Relaxed structures: amorphous Co58Si18B16Zr8

A learned potential made each cell by melting and quenching, and DFT then relaxed it at 0 K.

A cell of the glass, with its volume free (16 B, 58 Co, 18 Si and 8 Zr atoms), relaxed in r2SCAN:
100
Lattice="10.2838 0 0 0 10.2838 0 0 0 10.2838" pbc="T T T"
Co 6.569 8.029 0.033
Zr 8.996 9.504 0.055
Co 2.445 1.815 0.317
Co 1.161 8.433 0.368
Si 9.25 2.073 0.853
Si 6.395 5.785 1.02
Si 2.333 6.615 0.988
Co 5.332 2.577 1.08
B 2.462 9.82 1.144
Co 7.518 3.744 1.244
Co 3.978 8.204 1.194
Co 4.309 0.459 1.269
Co 1.783 4.51 1.3
Si 9.623 4.596 1.303
Co 0.565 0.631 1.419
Co 4.226 5.444 1.355
Co 7.397 1.212 1.635
Si 6.173 9.522 1.659
Si 8.128 7.557 1.815
Co 0.104 6.608 1.907
Co 10.04 8.811 2.249
Co 3.382 2.996 2.322
Si 0.95 2.732 2.405
B 9.197 0.506 2.534
Co 5.925 7.362 2.685
Co 2.373 0.694 2.836
Co 7.921 5.595 2.785
B 3.98 6.913 2.758
B 7.003 2.781 2.929
Co 5.662 4.438 3.064
Co 7.902 9.427 3.107
B 5.254 2.495 3.155
Co 8.976 3.4 3.305
Zr 1.918 8.118 3.436
Co 4.424 9.399 3.361
Co 3.075 5.225 3.55
B 8.145 1.517 3.638
Co 6.208 0.763 3.672
Co 0.628 5.215 3.777
Co 10.232 1.466 4.133
Co 4.01 1.418 4.213
B 4.102 3.482 4.191
Co 9.134 7.309 4.152
Co 2.053 2.742 4.389
Co 10.044 9.474 4.403
Si 6.331 6.061 4.577
Si 8.667 5.13 4.827
Co 4.15 7.288 4.756
Co 1.848 0.18 5.04
B 2.394 6.209 5.134
B 3.563 9.311 5.155
Si 0.029 3.471 5.349
Zr 6.64 8.717 5.253
Co 8.186 0.529 5.423
Zr 6.475 2.807 5.394
Co 4.607 4.921 5.507
Co 5.1 0.303 5.896
Co 2.248 4.321 6.074
Co 2.076 8.226 6.103
B 10.097 0.232 6.193
Si 3.615 2.348 6.224
Co 9.269 8.554 6.289
Co 7.914 6.625 6.525
Co 1.107 1.719 6.599
Zr 0.343 6.152 6.552
B 4.222 8.452 6.6
Co 5.61 6.894 6.782
Co 8.503 4.212 6.852
Co 3.264 6.43 6.95
Co 3.159 0.032 7.068
Si 9.066 2.074 7.177
Si 6.787 0.566 7.285
Si 6.396 4.811 7.389
Co 0.366 3.82 7.645
Co 4.298 4.119 7.713
Co 0.957 9.656 7.919
Co 8.843 10.207 7.883
Si 7.464 8.321 8.125
Co 5.367 9.158 8.076
Co 2.441 2.744 8.234
Co 7.015 2.669 8.15
Co 9.81 7.798 8.464
Co 2.252 5.159 8.621
Si 1.899 7.576 8.55
B 2.164 0.841 8.655
Zr 4.644 1.508 8.833
Co 0.233 1.498 9.152
B 8.397 1.509 9.159
Zr 8.136 5.879 9.218
Zr 4.623 6.692 9.217
Co 8.997 3.503 9.467
Co 3.104 9.472 9.465
Co 6.764 0.354 9.66
Co 5.846 4.235 9.675
Si 0.94 3.598 9.801
Co 0.39 5.996 9.824
B 1.322 0.022 9.96
B 5.023 9.387 10.033
B 6.99 2.41 10.126
Si 3.633 3.825 10.101

A cell of the glass, with its volume free (16 B, 58 Co, 18 Si and 8 Zr atoms), relaxed in r2SCAN:
100
Lattice="10.2622 0 0 0 10.2622 0 0 0 10.2622" pbc="T T T"
Si 3.152 8.986 0.079
Co 10.205 1.801 0.163
Si 4.61 4.333 0.157
Co 9.587 7.569 0.186
Zr 0.245 4.72 0.278
Co 1.137 9.797 0.317
Co 5.613 2.067 0.424
Si 2.422 2.835 0.354
Co 3.989 6.547 0.914
Si 7.921 6.232 1.081
Co 8.141 3.837 1.17
Co 7.488 8.626 1.224
Co 3.336 0.859 1.297
Si 5.601 10.181 1.335
Co 7.707 0.958 1.58
B 5.893 7.401 1.575
Co 5.958 5.14 1.715
Zr 1.379 7.516 1.723
B 1.022 0.969 1.816
Co 9.684 9.816 1.893
Co 2.26 5.034 1.954
Co 4.051 3.135 2.137
Co 4.037 8.571 2.11
B 9.659 1.793 2.157
B 9.105 7.826 2.154
Co 1.123 2.865 2.271
Si 6.408 3.047 2.378
B 9.569 3.645 2.527
B 4.147 5.219 2.638
Co 9.672 5.882 2.608
Co 1.848 9.765 2.787
B 3.325 6.782 2.928
Co 8.278 2.305 3.439
Co 6.091 9.169 3.395
Co 5.451 1.397 3.522
Co 5.384 6.817 3.469
Co 2.786 1.523 3.605
Co 7.891 7.515 3.706
Si 8.2 10.118 3.697
Co 10.219 8.343 3.833
Si 3.937 9.885 3.903
Co 0.106 0.918 3.965
Co 2.583 3.872 3.979
Co 5.222 4.274 4.038
Zr 7.715 4.85 4.116
Co 1.268 5.965 4.072
Co -0.001 3.786 4.325
B 4.142 2.651 4.444
Co 2.384 8.038 4.36
Co 3.549 5.888 4.67
B 9.404 6.682 4.698
B 1.183 9.726 4.702
Si 1.492 2.289 5.301
Co 6.698 0.368 5.444
Si 6.14 2.641 5.428
Si 6.578 8.214 5.497
Co 4.404 8.626 5.7
Si 5.543 5.825 5.875
Zr 8.832 2.15 5.96
Co 1.614 4.608 6.005
Co 3.922 3.812 6.138
Co 0.482 7.067 6.08
Zr 9.205 9.146 6.148
Zr 3.939 1.044 6.446
Si 9.481 4.852 6.396
Si 2.17 9.083 6.381
Co 7.989 6.658 6.455
Co 0.91 0.614 6.674
Co 7.079 4.269 6.812
Zr 2.982 6.654 6.99
B 7.589 0.317 7.278
B 5.399 3.329 7.37
Co 5.961 9.578 7.496
Co 5.558 7.38 7.585
B 2.917 4.377 7.727
Co 6.543 1.861 7.869
Co 0.759 5.331 8.048
B 6.761 5.896 7.994
Zr 1.178 2.773 8.058
Co 4.845 5.099 8.099
Si 9.786 7.202 8.157
Co 0.985 8.875 8.218
Co 3.697 8.91 8.158
Co 9.071 1.003 8.26
Co 8.99 3.53 8.441
Co 4.034 2.824 8.688
B 0.542 0.447 8.804
Co 7.637 8.092 8.771
Co 2.473 0.752 9.029
Co 8.423 5.666 9.02
Si 4.754 0.561 9.091
B 4.134 7.017 9.157
Co 6.641 4.004 9.311
Co 2.702 4.951 9.54
Co 1.93 7.15 9.498
Co 6.968 0.078 9.576
Si 7.888 2.136 9.84
Co 6.119 6.371 9.86
Si 9.112 9.722 9.929
Co 5.344 8.521 10.039

A cell of the glass, with its volume free (16 B, 58 Co, 18 Si and 8 Zr atoms), relaxed in r2SCAN:
100
Lattice="10.2813 0 0 0 10.2813 0 0 0 10.2813" pbc="T T T"
Co 4.05 9.287 0.043
Co 6.353 10.155 0.135
Co 8.921 6.579 0.177
B 7.202 1.802 0.269
Si 3.207 4.6 0.349
Co 8.709 0.429 0.573
B 4.627 6.261 0.842
Co 2.661 6.727 0.892
Si 1.944 8.897 0.975
B 10.124 2.079 1.055
Zr 0.136 4.702 1.146
B 8.931 8.509 1.18
B 6.331 2.897 1.31
Co 5.24 4.503 1.44
Si 2.048 2.651 1.468
Co 8.426 2.862 1.591
Si 7.567 5.089 1.663
Co 0.404 7.455 1.715
Zr 6.278 7.929 1.724
Co 2.563 0.535 1.897
Co 0.183 10.196 2.029
Si 4.785 0.121 2.07
Co 6.709 1.118 2.189
Co 4.3 2.353 2.439
Co 2.402 4.649 2.649
Co 8.6 6.945 2.564
Co 3.709 8.559 2.554
Co 8.192 9.643 2.689
Co 4.216 6.261 2.796
B 2.246 6.856 2.814
Co 0.371 2.282 3.032
Co 6.601 3.386 3.24
Co 1.551 8.761 3.474
Co 8.873 4.389 3.61
Si 4.485 4.239 3.717
Co 6.574 5.745 3.683
Si 8.331 1.998 3.774
Co 0.554 6.382 3.801
Si 9.653 8.48 4.008
Co 3.209 0.27 4.118
B 5.253 7.24 4.144
Si 0.785 4.181 4.208
Co 2.646 2.807 4.423
Co 7.082 8.039 4.395
Co 9.754 0.399 4.544
Si 5.047 9.306 4.602
Co 7.2 0.051 4.651
Si 8.654 6.414 4.712
Co 3.235 7.498 4.684
Zr 5.43 1.802 4.847
B 1.125 1.57 4.9
B 6.434 4.271 5.069
Co 2.348 5.379 5.291
Si 1.308 9.78 5.419
Co 9.89 2.804 5.529
Co 4.851 5.61 5.475
Co 0.994 7.564 5.934
Co 10.041 5.317 6.008
Si 3.004 1.264 6.128
Si 3.796 3.713 6.211
Co 7.18 5.954 6.253
Co 5.369 7.752 6.328
Co 3.21 9.028 6.389
Zr 8.089 1.392 6.628
Zr 8.374 8.547 6.658
Co 5.746 10.04 6.822
Co 6.133 3.735 6.944
Si 8.412 4.07 6.86
Co 0.887 1.183 6.971
Co 1.587 3.772 7.053
B 1.304 5.858 7.107
Co 3.218 6.726 7.099
Co 4.667 1.969 7.465
B 10.134 2.808 7.696
Si 0.629 9.258 7.711
Si 5.53 5.814 7.818
B 2.74 2.292 8.115
Co 3.175 0.244 8.185
Co 0 7.048 8.225
B 4.086 8.691 8.214
Co 3.858 4.171 8.435
Si 8.013 6.476 8.36
B 7.088 9.926 8.359
Co 9.119 0.19 8.5
Co 9.962 4.694 8.544
Co 6.639 1.544 8.645
Co 5.958 8.237 8.634
B 5.154 10.268 8.726
Co 1.944 5.694 8.978
Co 2.213 8.197 8.97
Co 4.152 6.805 9.267
Zr 7.165 3.987 9.439
Co 9.285 2.419 9.493
Co 1.622 3.311 9.493
Co 8.03 8.571 9.542
Zr 1.261 0.805 9.713
Co 10.277 8.801 10.022
Zr 4.393 1.988 10.142
Co 6.404 6.26 10.117
B 0.806 6.917 10.104

A cell of the glass, with its volume free (16 B, 58 Co, 18 Si and 8 Zr atoms), relaxed in r2SCAN:
100
Lattice="10.281 0 0 0 10.281 0 0 0 10.281" pbc="T T T"
Co 6.534 4.42 0.03
Si 8.515 7.033 0.085
Si 7.53 9.325 0.371
Zr 4.982 7.914 0.511
Co 2.925 3.816 0.611
Si 2.496 6.022 0.699
Co 0.358 6.732 0.807
B 4.969 3.661 1.041
Zr 7.102 1.965 1.117
Zr 0.318 3.773 1.064
Co 2.964 9.802 1.219
B 8.105 4.265 1.347
Si 4.319 1.403 1.379
Co 6.986 6.167 1.497
Co 8.979 0.256 1.607
Co 4.601 5.568 1.581
Si 0.792 8.804 1.726
Co 0.976 0.892 1.886
B 2.319 2.452 1.902
Co 8.725 8.096 2.043
Co 2.908 7.572 2.236
Co 6.428 9.756 2.234
Co 9.243 5.644 2.297
Co 6.402 4.034 2.568
Co 1.883 5.216 2.765
Co 3.873 3.566 2.937
Co 8.897 3.245 2.983
B 9.765 1.449 3.099
Si 4.249 9.458 3.069
Co 3.002 1.176 3.204
B 3.637 6.109 3.237
Co 5.369 7.401 3.231
Co 0.555 7.167 3.422
Co 5.423 1.654 3.585
Co 1.084 2.85 3.576
B 0.148 4.639 3.601
B 5.12 5.282 3.553
Co 7.791 0.807 3.657
Co 7.46 6.318 3.749
Co 1.985 9.37 3.67
Co 9.858 9.656 3.796
Si 7.635 8.656 3.911
B 1.05 0.916 3.984
B 9.32 5.788 4.345
Si 7.34 2.905 4.427
Co 5.876 9.799 4.665
Co 3.21 5.047 4.845
B 5.856 6.005 4.941
Co 5.551 4.007 5.032
Co 9.49 1.706 5.098
B 1.4 4.139 5.12
Zr 3.608 7.64 5.168
Co 9.577 4.025 5.324
Co 9.047 7.465 5.311
Zr 3.319 2.461 5.397
Co 3.63 10.242 5.442
Si 0.801 8.362 5.464
Co 0.927 6.037 5.67
Co 6.541 7.634 5.688
Co 1.036 0.217 5.771
Co 7.737 5.424 6.045
Si 5.851 1.334 6.062
Co 0.997 2.529 6.448
Zr 8.466 9.913 6.375
Co 7.54 2.873 6.643
Co 4.8 5.665 6.624
Co 2.306 4.467 7.033
B 8.042 7.301 6.983
Co 5.391 9.276 7.016
B 2.35 0.758 7.078
Co 4.969 3.21 7.288
Co 2.333 8.993 7.257
Co 9.893 4.64 7.485
Si 9.394 2.055 7.592
Si 2.461 6.65 7.584
Co 4.217 0.908 7.738
Si 6.654 4.483 7.911
Si 6.148 6.968 7.895
B 6.667 0 8.082
Zr 10.222 7.549 8.076
Co 0.633 0.381 8.235
Si 2.95 2.71 8.343
Co 4.205 7.766 8.305
Si 6.578 2.095 8.625
Co 8.071 5.971 8.566
Co 7.572 8.541 8.551
Co 0.811 3.077 8.833
Co 8.253 0.651 9.141
Zr 4.259 5.137 9.112
Co 1.41 5.393 9.164
Si 3.345 9.786 9.244
Co 8.588 3.501 9.297
B 9.759 5.352 9.476
Co 5.634 0.07 9.776
Co 4.752 2.484 9.766
Co 2.065 7.983 9.783
Si 10.162 1.356 10.131
Co 9.84 9.079 10.059
Co 2.334 1.508 10.195
B 1.36 9.984 10.192
